Relaxed structures: Sr2Bi2O7

A uniaxial stress strained Sr2Bi2O7 along [001]. Positive strain is tensile. Indices refer to the conventional cell of the ordered crystal (Imma). The atoms and the rest of the lattice relaxed, so that the only stress is the imposed one.

Sr2Bi2O7 (Imma), relaxed in r2SCAN+D3(BJ)+SOC (our DFT code):
{"group": "Imma", "cell": {"a": 7.793, "b": 10.772, "c": 7.861}, "sites": [["Bi", "4b", 0, 0, 0.5], ["Bi", "4c", 0.25, 0.25, 0.25], ["O", "4e", 0, 0.25, 0.1464], ["O", "8h", 0, 0.0952, 0.7254], ["O", "16j", 0.212, 0.1185, 0.4407], ["Sr", "4a", 0, 0, 0], ["Sr", "4d", 0.25, 0.25, 0.75]]}

Sr2Bi2O7 (Imma), relaxed in optB88-vdW (CP2K):
{"group": "Imma", "cell": {"a": 7.944, "b": 10.98, "c": 8.005}, "sites": [["Bi", "4b", 0, 0, 0.5], ["Bi", "4c", 0.25, 0.25, 0.25], ["O", "4e", 0, 0.25, 0.1426], ["O", "8h", 0, 0.096, 0.7285], ["O", "16j", 0.2145, 0.119, 0.4446], ["Sr", "4a", 0, 0, 0], ["Sr", "4d", 0.25, 0.25, 0.75]]}

Sr2Bi2O7 (Imma), -0.8% uniaxial strain along [001], relaxed in HSE06 (our DFT code):
{"group": "Imma", "cell": {"a": 7.783, "b": 10.811, "c": 7.808}, "sites": [["Bi", "4b", 0, 0, 0.5], ["Bi", "4c", 0.25, 0.25, 0.25], ["O", "4e", 0, 0.25, 0.1496], ["O", "8h", 0, 0.0948, 0.7244], ["O", "16j", 0.2099, 0.1185, 0.4385], ["Sr", "4a", 0, 0, 0], ["Sr", "4d", 0.25, 0.25, 0.75]]}

Sr2Bi2O7 (Imma), -0.8% uniaxial strain along [001], relaxed in PBEsol (our DFT code):
{"group": "Imma", "cell": {"a": 7.817, "b": 10.82, "c": 7.809}, "sites": [["Bi", "4b", 0, 0, 0.5], ["Bi", "4c", 0.25, 0.25, 0.25], ["O", "4e", 0, 0.25, 0.1443], ["O", "8h", 0, 0.0965, 0.7271], ["O", "16j", 0.2136, 0.1182, 0.4429], ["Sr", "4a", 0, 0, 0], ["Sr", "4d", 0.25, 0.25, 0.75]]}

Sr2Bi2O7 (Imma), -0.8% uniaxial strain along [001], relaxed in r2SCAN (our DFT code):
{"group": "Imma", "cell": {"a": 7.822, "b": 10.841, "c": 7.829}, "sites": [["Bi", "4b", 0, 0, 0.5], ["Bi", "4c", 0.25, 0.25, 0.25], ["O", "4e", 0, 0.25, 0.1467], ["O", "8h", 0, 0.0956, 0.7256], ["O", "16j", 0.2115, 0.1184, 0.4405], ["Sr", "4a", 0, 0, 0], ["Sr", "4d", 0.25, 0.25, 0.75]]}

Sr2Bi2O7 (Imma), -0.8% uniaxial strain along [001], relaxed in r2SCAN+D3(BJ)+SOC (our DFT code):
{"group": "Imma", "cell": {"a": 7.802, "b": 10.803, "c": 7.798}, "sites": [["Bi", "4b", 0, 0, 0.5], ["Bi", "4c", 0.25, 0.25, 0.25], ["O", "4e", 0, 0.25, 0.1456], ["O", "8h", 0, 0.0959, 0.7257], ["O", "16j", 0.212, 0.1183, 0.441], ["Sr", "4a", 0, 0, 0], ["Sr", "4d", 0.25, 0.25, 0.75]]}

Sr2Bi2O7 (Imma), -0.8% uniaxial strain along [001], relaxed in optB88-vdW (CP2K):
{"group": "Imma", "cell": {"a": 7.953, "b": 11.011, "c": 7.941}, "sites": [["Bi", "4b", 0, 0, 0.5], ["Bi", "4c", 0.25, 0.25, 0.25], ["O", "4e", 0, 0.25, 0.1421], ["O", "8h", 0, 0.0969, 0.7287], ["O", "16j", 0.2146, 0.1188, 0.4449], ["Sr", "4a", 0, 0, 0], ["Sr", "4d", 0.25, 0.25, 0.75]]}

Sr2Bi2O7 (Imma), -1.6% uniaxial strain along [001], relaxed in HSE06 (our DFT code):
{"group": "Imma", "cell": {"a": 7.792, "b": 10.841, "c": 7.745}, "sites": [["Bi", "4b", 0, 0, 0.5], ["Bi", "4c", 0.25, 0.25, 0.25], ["O", "4e", 0, 0.25, 0.1488], ["O", "8h", 0, 0.0955, 0.7247], ["O", "16j", 0.2099, 0.1184, 0.4389], ["Sr", "4a", 0, 0, 0], ["Sr", "4d", 0.25, 0.25, 0.75]]}

Sr2Bi2O7 (Imma), -1.6% uniaxial strain along [001], relaxed in PBEsol (our DFT code):
{"group": "Imma", "cell": {"a": 7.826, "b": 10.851, "c": 7.746}, "sites": [["Bi", "4b", 0, 0, 0.5], ["Bi", "4c", 0.25, 0.25, 0.25], ["O", "4e", 0, 0.25, 0.1436], ["O", "8h", 0, 0.0973, 0.7273], ["O", "16j", 0.2136, 0.1181, 0.4432], ["Sr", "4a", 0, 0, 0], ["Sr", "4d", 0.25, 0.25, 0.75]]}

Sr2Bi2O7 (Imma), -1.6% uniaxial strain along [001], relaxed in r2SCAN (our DFT code):
{"group": "Imma", "cell": {"a": 7.831, "b": 10.872, "c": 7.766}, "sites": [["Bi", "4b", 0, 0, 0.5], ["Bi", "4c", 0.25, 0.25, 0.25], ["O", "4e", 0, 0.25, 0.1459], ["O", "8h", 0, 0.0964, 0.7259], ["O", "16j", 0.2115, 0.1182, 0.4408], ["Sr", "4a", 0, 0, 0], ["Sr", "4d", 0.25, 0.25, 0.75]]}

Sr2Bi2O7 (Imma), -1.6% uniaxial strain along [001], relaxed in r2SCAN+D3(BJ)+SOC (our DFT code):
{"group": "Imma", "cell": {"a": 7.81, "b": 10.834, "c": 7.735}, "sites": [["Bi", "4b", 0, 0, 0.5], ["Bi", "4c", 0.25, 0.25, 0.25], ["O", "4e", 0, 0.25, 0.1448], ["O", "8h", 0, 0.0967, 0.726], ["O", "16j", 0.212, 0.1181, 0.4413], ["Sr", "4a", 0, 0, 0], ["Sr", "4d", 0.25, 0.25, 0.75]]}

Sr2Bi2O7 (Imma), -1.6% uniaxial strain along [001], relaxed in optB88-vdW (CP2K):
{"group": "Imma", "cell": {"a": 7.964, "b": 11.04, "c": 7.877}, "sites": [["Bi", "4b", 0, 0, 0.5], ["Bi", "4c", 0.25, 0.25, 0.25], ["O", "4e", 0, 0.25, 0.1416], ["O", "8h", 0, 0.0981, 0.7288], ["O", "16j", 0.2146, 0.1185, 0.4451], ["Sr", "4a", 0, 0, 0], ["Sr", "4d", 0.25, 0.25, 0.75]]}

Sr2Bi2O7 (Imma), -2.4% uniaxial strain along [001], relaxed in HSE06 (our DFT code):
{"group": "Imma", "cell": {"a": 7.801, "b": 10.871, "c": 7.682}, "sites": [["Bi", "4b", 0, 0, 0.5], ["Bi", "4d", 0.25, 0.25, 0.75], ["O", "4e", 0, 0.25, 0.852], ["O", "8h", 0, 0.0962, 0.2749], ["O", "16j", 0.2099, 0.1183, 0.5607], ["Sr", "4a", 0, 0, 0], ["Sr", "4c", 0.25, 0.25, 0.25]]}

Sr2Bi2O7 (Imma), -2.4% uniaxial strain along [001], relaxed in PBEsol (our DFT code):
{"group": "Imma", "cell": {"a": 7.836, "b": 10.882, "c": 7.683}, "sites": [["Bi", "4b", 0, 0, 0.5], ["Bi", "4d", 0.25, 0.25, 0.75], ["O", "4e", 0, 0.25, 0.8572], ["O", "8h", 0, 0.0981, 0.2725], ["O", "16j", 0.2136, 0.1178, 0.5565], ["Sr", "4a", 0, 0, 0], ["Sr", "4c", 0.25, 0.25, 0.25]]}

Sr2Bi2O7 (Imma), -2.4% uniaxial strain along [001], relaxed in r2SCAN (our DFT code):
{"group": "Imma", "cell": {"a": 7.84, "b": 10.903, "c": 7.703}, "sites": [["Bi", "4b", 0, 0, 0.5], ["Bi", "4d", 0.25, 0.25, 0.75], ["O", "4e", 0, 0.25, 0.8549], ["O", "8h", 0, 0.0972, 0.2739], ["O", "16j", 0.2114, 0.118, 0.5589], ["Sr", "4a", 0, 0, 0], ["Sr", "4c", 0.25, 0.25, 0.25]]}

Sr2Bi2O7 (Imma), -2.4% uniaxial strain along [001], relaxed in r2SCAN+D3(BJ)+SOC (our DFT code):
{"group": "Imma", "cell": {"a": 7.819, "b": 10.865, "c": 7.672}, "sites": [["Bi", "4b", 0, 0, 0.5], ["Bi", "4d", 0.25, 0.25, 0.75], ["O", "4e", 0, 0.25, 0.856], ["O", "8h", 0, 0.0976, 0.2738], ["O", "16j", 0.212, 0.1179, 0.5584], ["Sr", "4a", 0, 0, 0], ["Sr", "4c", 0.25, 0.25, 0.25]]}

Sr2Bi2O7 (Imma), -2.4% uniaxial strain along [001], relaxed in optB88-vdW (CP2K):
{"group": "Imma", "cell": {"a": 7.972, "b": 11.07, "c": 7.813}, "sites": [["Bi", "4b", 0, 0, 0.5], ["Bi", "4d", 0.25, 0.25, 0.75], ["O", "4e", 0, 0.25, 0.859], ["O", "8h", 0, 0.0988, 0.2709], ["O", "16j", 0.2147, 0.1183, 0.5546], ["Sr", "4a", 0, 0, 0], ["Sr", "4c", 0.25, 0.25, 0.25]]}

Sr2Bi2O7 (Imma), -2.4% uniaxial strain along [001], other dimensions held, relaxed in HSE06 (our DFT code):
{"group": "Imma", "cell": {"a": 7.774, "b": 10.781, "c": 7.682}, "sites": [["Bi", "4b", 0, 0, 0.5], ["Bi", "4c", 0.25, 0.25, 0.25], ["O", "4e", 0, 0.25, 0.148], ["O", "8h", 0, 0.0963, 0.7252], ["O", "16j", 0.2103, 0.1182, 0.4396], ["Sr", "4a", 0, 0, 0], ["Sr", "4d", 0.25, 0.25, 0.75]]}

Sr2Bi2O7 (Imma), -2.4% uniaxial strain along [001], other dimensions held, relaxed in PBEsol (our DFT code):
{"group": "Imma", "cell": {"a": 7.809, "b": 10.79, "c": 7.683}, "sites": [["Bi", "4b", 0, 0, 0.5], ["Bi", "4d", 0.25, 0.25, 0.75], ["O", "4e", 0, 0.25, 0.8572], ["O", "8h", 0, 0.0982, 0.2723], ["O", "16j", 0.2141, 0.1178, 0.5562], ["Sr", "4a", 0, 0, 0], ["Sr", "4c", 0.25, 0.25, 0.25]]}

Sr2Bi2O7 (Imma), -2.4% uniaxial strain along [001], other dimensions held, relaxed in r2SCAN (our DFT code):
{"group": "Imma", "cell": {"a": 7.813, "b": 10.811, "c": 7.703}, "sites": [["Bi", "4b", 0, 0, 0.5], ["Bi", "4c", 0.25, 0.25, 0.25], ["O", "4e", 0, 0.25, 0.1451], ["O", "8h", 0, 0.0972, 0.7263], ["O", "16j", 0.2119, 0.118, 0.4414], ["Sr", "4a", 0, 0, 0], ["Sr", "4d", 0.25, 0.25, 0.75]]}

Sr2Bi2O7 (Imma), -2.4% uniaxial strain along [001], other dimensions held, relaxed in r2SCAN+D3(BJ)+SOC (our DFT code):
{"group": "Imma", "cell": {"a": 7.793, "b": 10.772, "c": 7.672}, "sites": [["Bi", "4b", 0, 0, 0.5], ["Bi", "4d", 0.25, 0.25, 0.75], ["O", "4e", 0, 0.25, 0.856], ["O", "8h", 0, 0.0976, 0.2736], ["O", "16j", 0.2124, 0.1179, 0.5581], ["Sr", "4a", 0, 0, 0], ["Sr", "4c", 0.25, 0.25, 0.25]]}

Sr2Bi2O7 (Imma), -2.4% uniaxial strain along [001], other dimensions held, relaxed in optB88-vdW (CP2K):
{"group": "Imma", "cell": {"a": 7.943, "b": 10.981, "c": 7.813}, "sites": [["Bi", "4b", 0, 0, 0.5], ["Bi", "4d", 0.25, 0.25, 0.75], ["O", "4e", 0, 0.25, 0.859], ["O", "8h", 0, 0.0988, 0.2708], ["O", "16j", 0.215, 0.1183, 0.5543], ["Sr", "4a", 0, 0, 0], ["Sr", "4c", 0.25, 0.25, 0.25]]}
